Relaxed structures from a DFT study of an adlayer of NO on Al-terminated Al3Ta(110)

They can include metastable forms and reference structures, such as a clean host or a free molecule. Learned potentials proposed many of the starting structures, and made any amorphous part.

A slab (Al66N6O6Ta18), relaxed in rev-vdW-DF2 with the first 48 atoms held:
96
Lattice="10.8783 0 0 -2.7196 12.8247 0 0 0 25" pbc="T T F"
Al 1.36 2.138 6
Al 4.079 2.138 6
Al 6.799 2.138 6
Al 9.518 2.138 6
Al -1.36 6.412 6
Al 1.36 6.412 6
Al 4.079 6.412 6
Al 6.799 6.412 6
Al -1.36 10.687 6
Al 1.36 10.687 6
Al 4.079 10.687 6
Al 6.799 10.687 6
Al 0 0 7.36
Ta 2.72 0 7.36
Al 5.439 0 7.36
Ta 8.159 0 7.36
Ta 0 4.275 7.36
Al 2.72 4.275 7.36
Ta 5.439 4.275 7.36
Al 8.159 4.275 7.36
Al 0 8.55 7.36
Ta 2.72 8.55 7.36
Al 5.439 8.55 7.36
Ta 8.159 8.55 7.36
Al 1.36 2.138 8.72
Al 4.079 2.138 8.72
Al 6.799 2.138 8.72
Al 9.518 2.138 8.72
Al -1.36 6.412 8.72
Al 1.36 6.412 8.72
Al 4.079 6.412 8.72
Al 6.799 6.412 8.72
Al -1.36 10.687 8.72
Al 1.36 10.687 8.72
Al 4.079 10.687 8.72
Al 6.799 10.687 8.72
Ta 0 0 10.079
Al 2.72 0 10.079
Ta 5.439 0 10.079
Al 8.159 0 10.079
Al 0 4.275 10.079
Ta 2.72 4.275 10.079
Al 5.439 4.275 10.079
Ta 8.159 4.275 10.079
Ta 0 8.55 10.079
Al 2.72 8.55 10.079
Ta 5.439 8.55 10.079
Al 8.159 8.55 10.079
Al 1.373 2.115 11.441
Al 4.087 2.127 11.441
Al 6.812 2.115 11.441
Al 9.527 2.127 11.441
Al -1.347 6.39 11.441
Al 1.368 6.402 11.441
Al 4.093 6.391 11.441
Al 6.807 6.402 11.441
Al -1.352 10.677 11.441
Al 1.373 10.665 11.441
Al 4.087 10.677 11.441
Al 6.812 10.665 11.441
Ta 0.03 4.21 12.871
Al 2.729 4.156 12.917
Ta 5.469 4.21 12.872
Al 8.168 4.156 12.917
Al 0.009 8.431 12.917
Al 5.449 8.431 12.917
Ta 2.749 8.485 12.871
Ta 8.189 8.485 12.872
Al 2.729 12.706 12.917
Al 8.168 12.706 12.917
Ta 0.03 12.76 12.872
Ta 5.469 12.76 12.872
Al 1.413 1.933 14.155
Al 6.852 1.932 14.155
Al -1.307 6.207 14.155
Al 4.132 6.208 14.155
Al 1.413 10.482 14.155
Al 6.852 10.482 14.155
Al 3.969 1.977 14.252
Al 9.408 1.977 14.252
Al 1.25 6.252 14.252
Al 6.688 6.252 14.252
Al -1.47 10.527 14.252
Al 3.969 10.526 14.252
N 0.087 3.091 14.663
N 5.527 3.091 14.663
N 2.807 7.366 14.663
N 8.246 7.366 14.663
N 0.087 11.641 14.662
N 5.526 11.641 14.663
O 4.498 2.942 15.678
O 9.937 2.942 15.678
O 1.778 7.216 15.678
O 7.218 7.217 15.678
O -0.941 11.492 15.678
O 4.497 11.492 15.678

A slab (Al66N6O6Ta18), relaxed in rev-vdW-DF2 with the first 48 atoms held:
96
Lattice="10.8783 0 0 -2.7196 12.8247 0 0 0 25" pbc="T T F"
Al 1.36 2.138 6
Al 4.079 2.138 6
Al 6.799 2.138 6
Al 9.518 2.138 6
Al -1.36 6.412 6
Al 1.36 6.412 6
Al 4.079 6.412 6
Al 6.799 6.412 6
Al -1.36 10.687 6
Al 1.36 10.687 6
Al 4.079 10.687 6
Al 6.799 10.687 6
Al 0 0 7.36
Ta 2.72 0 7.36
Al 5.439 0 7.36
Ta 8.159 0 7.36
Ta 0 4.275 7.36
Al 2.72 4.275 7.36
Ta 5.439 4.275 7.36
Al 8.159 4.275 7.36
Al 0 8.55 7.36
Ta 2.72 8.55 7.36
Al 5.439 8.55 7.36
Ta 8.159 8.55 7.36
Al 1.36 2.138 8.72
Al 4.079 2.138 8.72
Al 6.799 2.138 8.72
Al 9.518 2.138 8.72
Al -1.36 6.412 8.72
Al 1.36 6.412 8.72
Al 4.079 6.412 8.72
Al 6.799 6.412 8.72
Al -1.36 10.687 8.72
Al 1.36 10.687 8.72
Al 4.079 10.687 8.72
Al 6.799 10.687 8.72
Ta 0 0 10.079
Al 2.72 0 10.079
Ta 5.439 0 10.079
Al 8.159 0 10.079
Al 0 4.275 10.079
Ta 2.72 4.275 10.079
Al 5.439 4.275 10.079
Ta 8.159 4.275 10.079
Ta 0 8.55 10.079
Al 2.72 8.55 10.079
Ta 5.439 8.55 10.079
Al 8.159 8.55 10.079
Al 4.048 2.121 11.438
Al 6.793 2.148 11.437
Al 9.504 2.178 11.43
Al -1.358 6.406 11.406
Al 1.355 6.432 11.419
Al 4.079 6.418 11.435
Al 6.8 6.402 11.427
Al -1.33 10.627 11.414
Al 1.381 10.672 11.425
Al 4.099 10.719 11.444
Al 1.343 2.134 11.523
Al 6.77 10.667 11.513
Ta 8.206 0.076 12.818
Ta 2.711 8.492 12.843
Al 8.191 12.549 12.777
Ta 2.732 0.01 12.912
Ta 0.002 4.247 12.903
Al 2.719 4.293 12.871
Ta 5.423 4.317 12.852
Al 8.133 4.318 12.887
Al 5.434 8.532 12.926
Ta 8.171 8.563 12.863
Al 0.01 8.562 12.954
Al 2.762 12.818 13.03
Al 4.199 2.154 14.142
Al 6.744 2.191 14.093
Al 4.095 6.416 14.133
Al 9.502 6.444 14.051
Al 1.446 10.643 14.104
Al 4.022 10.65 14.136
N 9.907 0.858 14.16
Al 0.856 1.68 14.302
Al 1.169 6.306 14.256
Al 6.95 6.538 14.257
Al -1.159 10.667 14.258
Al 6.512 10.873 14.469
N 7.957 9.747 14.588
Al 9.132 2.565 14.707
N 0.175 3.342 14.724
N 5.426 5.289 14.695
N 2.727 7.507 14.669
N 2.396 0.833 14.798
O 6.486 12.658 14.987
O 3.233 1.723 15.562
O 6.472 5.537 15.664
O 1.716 7.246 15.674
O -1.953 9.937 15.678
O -0.689 3.361 15.899

A slab (Al66N8O8Ta18), relaxed in rev-vdW-DF2 with the first 48 atoms held:
100
Lattice="10.8783 0 0 -2.7196 12.8247 0 0 0 25" pbc="T T F"
Al 1.36 2.138 6
Al 4.079 2.138 6
Al 6.799 2.138 6
Al 9.518 2.138 6
Al -1.36 6.412 6
Al 1.36 6.412 6
Al 4.079 6.412 6
Al 6.799 6.412 6
Al -1.36 10.687 6
Al 1.36 10.687 6
Al 4.079 10.687 6
Al 6.799 10.687 6
Al 0 0 7.36
Ta 2.72 0 7.36
Al 5.439 0 7.36
Ta 8.159 0 7.36
Ta 0 4.275 7.36
Al 2.72 4.275 7.36
Ta 5.439 4.275 7.36
Al 8.159 4.275 7.36
Al 0 8.55 7.36
Ta 2.72 8.55 7.36
Al 5.439 8.55 7.36
Ta 8.159 8.55 7.36
Al 1.36 2.138 8.72
Al 4.079 2.138 8.72
Al 6.799 2.138 8.72
Al 9.518 2.138 8.72
Al -1.36 6.412 8.72
Al 1.36 6.412 8.72
Al 4.079 6.412 8.72
Al 6.799 6.412 8.72
Al -1.36 10.687 8.72
Al 1.36 10.687 8.72
Al 4.079 10.687 8.72
Al 6.799 10.687 8.72
Ta 0 0 10.079
Al 2.72 0 10.079
Ta 5.439 0 10.079
Al 8.159 0 10.079
Al 0 4.275 10.079
Ta 2.72 4.275 10.079
Al 5.439 4.275 10.079
Ta 8.159 4.275 10.079
Ta 0 8.55 10.079
Al 2.72 8.55 10.079
Ta 5.439 8.55 10.079
Al 8.159 8.55 10.079
Al 4.04 2.128 11.437
Al 9.488 2.161 11.424
Al 1.363 6.403 11.401
Al 9.523 6.376 11.393
Al -1.331 10.646 11.378
Al 1.381 10.705 11.436
Al 6.767 2.128 11.457
Al 1.328 2.153 11.523
Al 4.109 6.411 11.471
Al 6.832 6.426 11.513
Al 4.084 10.721 11.482
Al 6.81 10.687 11.466
Ta 8.277 8.53 12.7
Al 8.104 4.225 12.842
Al 5.537 8.72 12.847
Al 8.157 12.542 12.775
Ta 2.674 0.068 12.894
Ta 8.186 0.056 12.855
Ta -0.039 4.228 12.924
Al 2.719 4.349 12.877
Ta 5.42 4.391 12.917
Ta 2.696 8.395 12.861
Al 0.014 8.475 12.896
Al 5.412 0.017 13.396
Al 9.326 6.357 14.001
Al 6.706 2.225 14.113
Al -1.284 10.633 14.079
N 9.845 0.81 14.217
Al 4.119 2.271 14.156
Al 1.106 6.333 14.21
Al 1.313 10.492 14.178
Al 3.964 10.573 14.168
Al 0.815 1.659 14.305
N 5.748 5.614 14.506
Al 4.518 7.023 14.497
Al 6.841 10.834 14.496
N 0.126 3.314 14.743
N 2.78 7.545 14.71
N 2.393 0.829 14.776
Al 9.082 2.531 14.768
N 5.419 9.673 14.77
N 8.078 9.478 14.889
N 2.74 11.698 14.937
Al 7.221 7.733 14.978
O 6.485 12.585 15.047
O 6.856 5.949 15.344
O 5.532 8.36 15.478
O 3.177 1.724 15.564
O 1.853 7.029 15.661
O -1.569 9.867 15.656
O 1.673 11.117 15.789
O 10.152 3.351 15.928

A slab (Al66N8O8Ta18), relaxed in rev-vdW-DF2 with the first 48 atoms held:
100
Lattice="10.8783 0 0 -2.7196 12.8247 0 0 0 25" pbc="T T F"
Al 1.36 2.138 6
Al 4.079 2.138 6
Al 6.799 2.138 6
Al 9.518 2.138 6
Al -1.36 6.412 6
Al 1.36 6.412 6
Al 4.079 6.412 6
Al 6.799 6.412 6
Al -1.36 10.687 6
Al 1.36 10.687 6
Al 4.079 10.687 6
Al 6.799 10.687 6
Al 0 0 7.36
Ta 2.72 0 7.36
Al 5.439 0 7.36
Ta 8.159 0 7.36
Ta 0 4.275 7.36
Al 2.72 4.275 7.36
Ta 5.439 4.275 7.36
Al 8.159 4.275 7.36
Al 0 8.55 7.36
Ta 2.72 8.55 7.36
Al 5.439 8.55 7.36
Ta 8.159 8.55 7.36
Al 1.36 2.138 8.72
Al 4.079 2.138 8.72
Al 6.799 2.138 8.72
Al 9.518 2.138 8.72
Al -1.36 6.412 8.72
Al 1.36 6.412 8.72
Al 4.079 6.412 8.72
Al 6.799 6.412 8.72
Al -1.36 10.687 8.72
Al 1.36 10.687 8.72
Al 4.079 10.687 8.72
Al 6.799 10.687 8.72
Ta 0 0 10.079
Al 2.72 0 10.079
Ta 5.439 0 10.079
Al 8.159 0 10.079
Al 0 4.275 10.079
Ta 2.72 4.275 10.079
Al 5.439 4.275 10.079
Ta 8.159 4.275 10.079
Ta 0 8.55 10.079
Al 2.72 8.55 10.079
Ta 5.439 8.55 10.079
Al 8.159 8.55 10.079
Al 4.011 2.131 11.366
Al 9.502 2.143 11.427
Al 6.787 2.156 11.386
Al -1.345 10.691 11.369
Al 6.769 10.723 11.416
Al 1.313 2.144 11.488
Al 4.08 6.38 11.491
Al 6.786 6.397 11.542
Al 9.497 6.432 11.468
Al 1.354 10.685 11.47
Al 4.083 10.676 11.457
Al 1.388 6.394 11.588
Ta 2.739 0.032 12.739
Al 7.928 4.402 12.816
Al 5.45 8.435 12.753
Ta 8.142 8.799 12.781
Al 8.047 12.672 12.809
Ta 8.086 0.172 12.903
Ta -0.189 4.312 12.897
Al 2.889 4.33 12.898
Ta 2.756 8.548 12.93
Al -0.032 8.642 12.948
Al 5.382 0.032 12.953
N 1.429 5.358 13.423
Al 6.813 2.339 14.04
Ta 5.365 4.875 14.02
N -1.469 12.152 14.095
Al 1.355 2.268 14.164
Al 9.149 6.458 14.23
Al 1.336 10.688 14.2
Al 4.112 10.697 14.201
Al 3.9 2.106 14.286
N 7.766 9.939 14.274
Al 0.882 6.722 14.529
N 8.081 1.213 14.598
O 1.88 0.551 14.707
O -0.202 2.731 14.848
N 2.808 7.987 14.863
N 5.422 3.103 14.966
Al 6.722 11.404 14.996
Al -1.259 10.466 15.065
Al 4.635 7.743 15.17
Al 9.716 1.323 15.292
N 5.02 6.006 15.353
O 8.039 7.116 15.378
N 5.304 10.342 15.605
O 1.913 7.421 15.798
Al 7.676 8.739 15.826
O 4.585 2.422 15.924
O 5.784 8.914 15.98
O 7.418 12.661 16.005
O -1.928 9.726 16.507

A slab (Al66N8O8Ta18), relaxed in rev-vdW-DF2 with the first 48 atoms held:
100
Lattice="10.8783 0 0 -2.7196 12.8247 0 0 0 25" pbc="T T F"
Al 1.36 2.138 6
Al 4.079 2.138 6
Al 6.799 2.138 6
Al 9.518 2.138 6
Al -1.36 6.412 6
Al 1.36 6.412 6
Al 4.079 6.412 6
Al 6.799 6.412 6
Al -1.36 10.687 6
Al 1.36 10.687 6
Al 4.079 10.687 6
Al 6.799 10.687 6
Al 0 0 7.36
Ta 2.72 0 7.36
Al 5.439 0 7.36
Ta 8.159 0 7.36
Ta 0 4.275 7.36
Al 2.72 4.275 7.36
Ta 5.439 4.275 7.36
Al 8.159 4.275 7.36
Al 0 8.55 7.36
Ta 2.72 8.55 7.36
Al 5.439 8.55 7.36
Ta 8.159 8.55 7.36
Al 1.36 2.138 8.72
Al 4.079 2.138 8.72
Al 6.799 2.138 8.72
Al 9.518 2.138 8.72
Al -1.36 6.412 8.72
Al 1.36 6.412 8.72
Al 4.079 6.412 8.72
Al 6.799 6.412 8.72
Al -1.36 10.687 8.72
Al 1.36 10.687 8.72
Al 4.079 10.687 8.72
Al 6.799 10.687 8.72
Ta 0 0 10.079
Al 2.72 0 10.079
Ta 5.439 0 10.079
Al 8.159 0 10.079
Al 0 4.275 10.079
Ta 2.72 4.275 10.079
Al 5.439 4.275 10.079
Ta 8.159 4.275 10.079
Ta 0 8.55 10.079
Al 2.72 8.55 10.079
Ta 5.439 8.55 10.079
Al 8.159 8.55 10.079
Al -1.234 6.402 11.329
Al 4.09 2.084 11.387
Al 3.973 6.383 11.382
Al 6.627 6.628 11.449
Al -1.286 10.659 11.401
Al 4.14 10.737 11.437
Al 1.313 2.086 11.533
Al 6.835 2.123 11.469
Al 9.53 2.195 11.495
Al 1.393 6.367 11.518
Al 6.85 10.631 11.51
Al 1.405 10.67 11.511
Ta 8.489 8.512 12.646
Al 2.749 4.071 12.845
Ta 5.488 4.23 12.815
Ta 2.956 8.55 12.776
Ta 0.034 12.772 12.812
Ta 0.003 4.362 12.893
Al 2.728 12.725 12.926
Al 8.146 12.691 12.866
Ta 8.169 0.172 12.997
Al 8.109 5.406 13.033
Al 0.287 8.505 13.119
N 6.287 6.021 13.348
N 4.557 8.729 13.801
Al 6.313 9.368 14.001
Al 4.04 2.102 14.135
Al 7.793 2.869 14.083
N -1.575 11.893 14.207
Al 1.329 1.972 14.256
N 9.027 4.314 14.265
Al 2.061 6.295 14.256
N -1.311 8.549 14.293
Al 1.517 10.664 14.348
Al 4.102 10.698 14.414
N 5.957 3.271 14.495
Al 5.16 7.026 14.533
N 8.35 1.222 14.627
O 1.973 0.154 14.814
O 0.517 5.544 14.831
N 5.857 10.917 14.928
Al -0.952 10.303 15.049
O 3.631 6.316 15.055
O 6.576 7.982 15.304
Al 10.019 1.112 15.368
O 5.325 2.341 15.36
Al -1.119 5.542 15.423
Al 8.305 8.118 15.73
Al 7.241 11.218 16.031
O 8.465 9.909 16.216
O 8.982 6.678 16.411
O 7.516 12.779 16.631

A slab (Al66N8O8Ta18), relaxed in rev-vdW-DF2 with the first 48 atoms held:
100
Lattice="10.8783 0 0 -2.7196 12.8247 0 0 0 25" pbc="T T F"
Al 1.36 2.138 6
Al 4.079 2.138 6
Al 6.799 2.138 6
Al 9.518 2.138 6
Al -1.36 6.412 6
Al 1.36 6.412 6
Al 4.079 6.412 6
Al 6.799 6.412 6
Al -1.36 10.687 6
Al 1.36 10.687 6
Al 4.079 10.687 6
Al 6.799 10.687 6
Al 0 0 7.36
Ta 2.72 0 7.36
Al 5.439 0 7.36
Ta 8.159 0 7.36
Ta 0 4.275 7.36
Al 2.72 4.275 7.36
Ta 5.439 4.275 7.36
Al 8.159 4.275 7.36
Al 0 8.55 7.36
Ta 2.72 8.55 7.36
Al 5.439 8.55 7.36
Ta 8.159 8.55 7.36
Al 1.36 2.138 8.72
Al 4.079 2.138 8.72
Al 6.799 2.138 8.72
Al 9.518 2.138 8.72
Al -1.36 6.412 8.72
Al 1.36 6.412 8.72
Al 4.079 6.412 8.72
Al 6.799 6.412 8.72
Al -1.36 10.687 8.72
Al 1.36 10.687 8.72
Al 4.079 10.687 8.72
Al 6.799 10.687 8.72
Ta 0 0 10.079
Al 2.72 0 10.079
Ta 5.439 0 10.079
Al 8.159 0 10.079
Al 0 4.275 10.079
Ta 2.72 4.275 10.079
Al 5.439 4.275 10.079
Ta 8.159 4.275 10.079
Ta 0 8.55 10.079
Al 2.72 8.55 10.079
Ta 5.439 8.55 10.079
Al 8.159 8.55 10.079
Al 4.03 2.177 11.408
Al -1.322 6.411 11.4
Al 1.356 6.46 11.418
Al 4.046 10.645 11.444
Al 1.338 10.699 11.432
Al 6.774 2.128 11.484
Al 9.508 2.094 11.515
Al 1.349 2.159 11.472
Al 4.13 6.419 11.467
Al 6.872 6.424 11.489
Al -1.337 10.707 11.47
Al 6.766 10.686 11.474
Ta 2.661 0.054 12.689
Al 5.546 8.577 12.719
Ta 8.238 8.624 12.738
Al 2.92 4.398 12.816
Al 5.322 0.245 12.924
Al 8.209 4.152 12.928
Ta 0.049 4.288 12.925
Ta 5.524 4.384 12.892
Ta 2.723 8.421 12.87
Al 0.024 8.656 12.956
Ta 5.298 12.736 13.015
Al 8.011 12.728 12.978
N 1.603 4.919 13.939
Al 9.365 6.427 13.978
N 3.404 11.825 14.035
Al 1.686 10.971 14.074
Al 4.113 2.273 14.203
N 1.252 0.004 14.321
Al 9.47 2.1 14.3
Al 6.673 2.299 14.251
Al 4.102 10.197 14.333
N 5.746 5.696 14.444
Al 1.065 6.587 14.446
Al 6.672 10.687 14.538
O 0.121 2.845 14.701
Al 4.555 7.139 14.651
N 8.067 9.457 14.715
N 7.898 1.022 14.771
Al 1.486 1.793 14.846
N 2.816 7.721 14.792
Al 7.202 7.726 15.006
Al -0.829 11.262 15.122
O 6.848 5.942 15.341
O 2.974 2.264 15.504
O 0.812 11.178 15.546
O -1.692 9.825 15.579
N 5.372 9.761 15.571
O 5.603 8.291 15.734
O 8.961 1.211 15.761
O 1.893 7.381 15.81

A slab (Al66N10O10Ta18), relaxed in rev-vdW-DF2 with the first 48 atoms held:
104
Lattice="10.8783 0 0 -2.7196 12.8247 0 0 0 25" pbc="T T F"
Al 1.36 2.138 6
Al 4.079 2.138 6
Al 6.799 2.138 6
Al 9.518 2.138 6
Al -1.36 6.412 6
Al 1.36 6.412 6
Al 4.079 6.412 6
Al 6.799 6.412 6
Al -1.36 10.687 6
Al 1.36 10.687 6
Al 4.079 10.687 6
Al 6.799 10.687 6
Al 0 0 7.36
Ta 2.72 0 7.36
Al 5.439 0 7.36
Ta 8.159 0 7.36
Ta 0 4.275 7.36
Al 2.72 4.275 7.36
Ta 5.439 4.275 7.36
Al 8.159 4.275 7.36
Al 0 8.55 7.36
Ta 2.72 8.55 7.36
Al 5.439 8.55 7.36
Ta 8.159 8.55 7.36
Al 1.36 2.138 8.72
Al 4.079 2.138 8.72
Al 6.799 2.138 8.72
Al 9.518 2.138 8.72
Al -1.36 6.412 8.72
Al 1.36 6.412 8.72
Al 4.079 6.412 8.72
Al 6.799 6.412 8.72
Al -1.36 10.687 8.72
Al 1.36 10.687 8.72
Al 4.079 10.687 8.72
Al 6.799 10.687 8.72
Ta 0 0 10.079
Al 2.72 0 10.079
Ta 5.439 0 10.079
Al 8.159 0 10.079
Al 0 4.275 10.079
Ta 2.72 4.275 10.079
Al 5.439 4.275 10.079
Ta 8.159 4.275 10.079
Ta 0 8.55 10.079
Al 2.72 8.55 10.079
Ta 5.439 8.55 10.079
Al 8.159 8.55 10.079
Al 4.137 2.023 11.422
Al 6.776 6.534 11.432
Al 4.066 10.735 11.395
Al 1.281 10.754 11.44
Al 1.315 2.097 11.493
Al 6.856 2.054 11.453
Al 9.527 2.128 11.487
Al 1.361 6.446 11.51
Al -1.331 6.479 11.49
Al -1.398 10.69 11.486
Al 6.81 10.71 11.484
Al 4.032 6.426 11.69
Al 2.841 3.957 12.723
Al 8.065 4.674 12.69
Al 5.407 8.788 12.68
Al -2.673 12.748 12.737
Ta 8.103 8.627 12.805
Ta 8.179 0.077 12.888
Ta 5.477 4.101 12.907
Al -0.038 8.741 12.92
Ta -0.086 4.282 12.96
Ta 2.618 8.752 12.997
Al 2.786 12.04 13.364
N 4.714 5.778 13.468
Ta -0.108 12.265 13.551
N 1.744 4.643 14.033
Al 4.3 1.708 14.22
N 8.961 3.982 14.203
Al 7.782 2.533 14.338
N 2.753 10.437 14.339
Al 1.387 6.505 14.367
Al 0.981 1.938 14.483
O -0.324 6.092 14.467
N 6.082 3.171 14.583
Al 4.907 7.214 14.629
N 8.085 9.173 14.642
Al 6.559 10.395 14.625
N 8.24 0.787 14.7
O 2.622 1.296 14.663
O 0.904 3.746 14.842
N 3.208 7.868 14.965
N -0.362 11.14 15.093
Al 9.983 0.436 15.232
Al 9.133 5.507 15.214
O 5.178 2.502 15.523
Al 1.274 10.415 15.497
O 7.548 11.569 15.686
O 2.248 7.06 15.777
Al 3.559 9.526 15.844
N 5.418 9.494 15.827
Al -1.927 10.414 15.86
O 5.9 8.038 15.99
O 8.116 6.403 16.197
Al 7.764 8.096 16.241
O 2.195 9.956 16.865
O 8.702 9.265 17.137

A slab (Al66N10O10Ta18), relaxed in rev-vdW-DF2 with the first 48 atoms held:
104
Lattice="10.8783 0 0 -2.7196 12.8247 0 0 0 25" pbc="T T F"
Al 1.36 2.138 6
Al 4.079 2.138 6
Al 6.799 2.138 6
Al 9.518 2.138 6
Al -1.36 6.412 6
Al 1.36 6.412 6
Al 4.079 6.412 6
Al 6.799 6.412 6
Al -1.36 10.687 6
Al 1.36 10.687 6
Al 4.079 10.687 6
Al 6.799 10.687 6
Al 0 0 7.36
Ta 2.72 0 7.36
Al 5.439 0 7.36
Ta 8.159 0 7.36
Ta 0 4.275 7.36
Al 2.72 4.275 7.36
Ta 5.439 4.275 7.36
Al 8.159 4.275 7.36
Al 0 8.55 7.36
Ta 2.72 8.55 7.36
Al 5.439 8.55 7.36
Ta 8.159 8.55 7.36
Al 1.36 2.138 8.72
Al 4.079 2.138 8.72
Al 6.799 2.138 8.72
Al 9.518 2.138 8.72
Al -1.36 6.412 8.72
Al 1.36 6.412 8.72
Al 4.079 6.412 8.72
Al 6.799 6.412 8.72
Al -1.36 10.687 8.72
Al 1.36 10.687 8.72
Al 4.079 10.687 8.72
Al 6.799 10.687 8.72
Ta 0 0 10.079
Al 2.72 0 10.079
Ta 5.439 0 10.079
Al 8.159 0 10.079
Al 0 4.275 10.079
Ta 2.72 4.275 10.079
Al 5.439 4.275 10.079
Ta 8.159 4.275 10.079
Ta 0 8.55 10.079
Al 2.72 8.55 10.079
Ta 5.439 8.55 10.079
Al 8.159 8.55 10.079
Al 4.103 2.058 11.376
Al 6.825 2.059 11.423
Al 1.385 6.437 11.43
Al 4.059 6.388 11.436
Al -1.31 10.68 11.404
Al 6.812 10.697 11.377
Al 1.412 2.084 11.534
Al 9.518 2.195 11.516
Al 6.851 6.417 11.492
Al 9.502 6.431 11.453
Al 1.358 10.646 11.485
Al 4.034 10.64 11.486
Ta 2.729 8.431 12.741
Al 5.503 8.459 12.669
Al 2.902 4.007 12.847
Al 8.174 4.237 12.843
Ta 8.171 8.727 12.754
Ta 0.059 12.784 12.819
Al 0.018 8.477 12.943
Ta 5.432 12.762 12.895
Ta 5.539 4.41 12.991
Ta 0.002 4.482 13.008
Al 2.709 12.577 13.046
Al 8.14 12.668 13.002
N 9.552 2.989 13.343
N 4.042 11.197 13.39
Al 4.269 2.014 14.086
Al 6.774 2.204 14.085
N 1.816 4.84 14.094
Al 8.865 6.419 14.23
Al 1.106 10.496 14.278
Al 6.472 10.752 14.347
N -1.44 12.082 14.319
N 5.202 5.572 14.378
N 7.984 9.678 14.41
O -0.275 6.135 14.457
Al 1.439 6.636 14.538
Al 9.859 1.671 14.636
N 7.953 0.929 14.668
N 3.355 8.118 14.729
O 0.933 3.861 14.795
O 2.177 0.262 14.851
Al 1.489 2.045 14.899
Al 5.07 7.318 14.951
Al 3.74 10.1 15.015
Al -1.32 10.352 15.224
O 2.256 10.791 15.526
N 3.213 2.538 15.596
O 8.007 6.903 15.639
O 2.337 7.584 15.721
N 5.449 9.952 15.668
O 8.752 1.042 15.872
Al 7.797 8.569 16.03
O 5.932 8.574 16.055
O 3.428 3.511 16.358
O -1.851 9.597 16.714

A slab (Al66N10O10Ta18), relaxed in rev-vdW-DF2 with the first 48 atoms held:
104
Lattice="10.8783 0 0 -2.7196 12.8247 0 0 0 25" pbc="T T F"
Al 1.36 2.138 6
Al 4.079 2.138 6
Al 6.799 2.138 6
Al 9.518 2.138 6
Al -1.36 6.412 6
Al 1.36 6.412 6
Al 4.079 6.412 6
Al 6.799 6.412 6
Al -1.36 10.687 6
Al 1.36 10.687 6
Al 4.079 10.687 6
Al 6.799 10.687 6
Al 0 0 7.36
Ta 2.72 0 7.36
Al 5.439 0 7.36
Ta 8.159 0 7.36
Ta 0 4.275 7.36
Al 2.72 4.275 7.36
Ta 5.439 4.275 7.36
Al 8.159 4.275 7.36
Al 0 8.55 7.36
Ta 2.72 8.55 7.36
Al 5.439 8.55 7.36
Ta 8.159 8.55 7.36
Al 1.36 2.138 8.72
Al 4.079 2.138 8.72
Al 6.799 2.138 8.72
Al 9.518 2.138 8.72
Al -1.36 6.412 8.72
Al 1.36 6.412 8.72
Al 4.079 6.412 8.72
Al 6.799 6.412 8.72
Al -1.36 10.687 8.72
Al 1.36 10.687 8.72
Al 4.079 10.687 8.72
Al 6.799 10.687 8.72
Ta 0 0 10.079
Al 2.72 0 10.079
Ta 5.439 0 10.079
Al 8.159 0 10.079
Al 0 4.275 10.079
Ta 2.72 4.275 10.079
Al 5.439 4.275 10.079
Ta 8.159 4.275 10.079
Ta 0 8.55 10.079
Al 2.72 8.55 10.079
Ta 5.439 8.55 10.079
Al 8.159 8.55 10.079
Al 4.078 2.115 11.379
Al 6.756 2.099 11.45
Al 9.522 2.119 11.417
Al -1.35 6.418 11.433
Al 1.359 6.416 11.389
Al -1.314 10.681 11.422
Al 1.366 10.702 11.412
Al 6.82 10.682 11.441
Al 1.423 2.131 11.495
Al 4.151 6.396 11.493
Al 6.865 6.436 11.514
Al 4.045 10.67 11.474
Ta 8.262 8.605 12.73
Ta 2.751 0.031 12.771
Ta 0.047 4.222 12.817
Al 0.04 8.396 12.846
Ta 2.728 8.381 12.804
Al 5.514 8.721 12.815
Al 8.09 12.657 12.849
Al 2.881 4.325 12.916
Ta 5.56 4.336 12.892
Ta 5.388 12.747 12.927
Al 8.196 4.091 13.049
N 9.508 2.712 13.222
Al 2.647 12.782 13.252
O 9.368 5.065 13.997
Al 1.395 10.346 14.037
Al 4.14 2.182 14.069
N -1.44 12.115 14.109
Al 6.678 2.216 14.17
N 1.528 4.954 14.154
Al -1.397 6.782 14.341
Al 4.504 6.783 14.313
Al 3.97 10.662 14.258
N 5.926 5.566 14.445
Al -1.17 10.284 14.438
Al 6.656 10.776 14.426
N 7.823 0.875 14.706
Al 9.787 1.569 14.673
N 2.881 7.559 14.65
N 5.287 9.501 14.73
O 2.104 0.312 14.756
O 0.764 3.839 14.78
Al 1.09 6.679 14.844
N 7.915 9.487 14.929
N 2.574 11.688 14.88
Al 1.357 2.062 15.037
Al 7.126 7.701 14.983
O 6.865 5.91 15.423
O 5.412 8.195 15.411
N 3.084 2.621 15.585
O 1.388 11.16 15.618
O 8.64 0.967 15.896
O 2.176 7.6 15.905
O -1.809 9.54 15.902
O 3.317 3.627 16.323
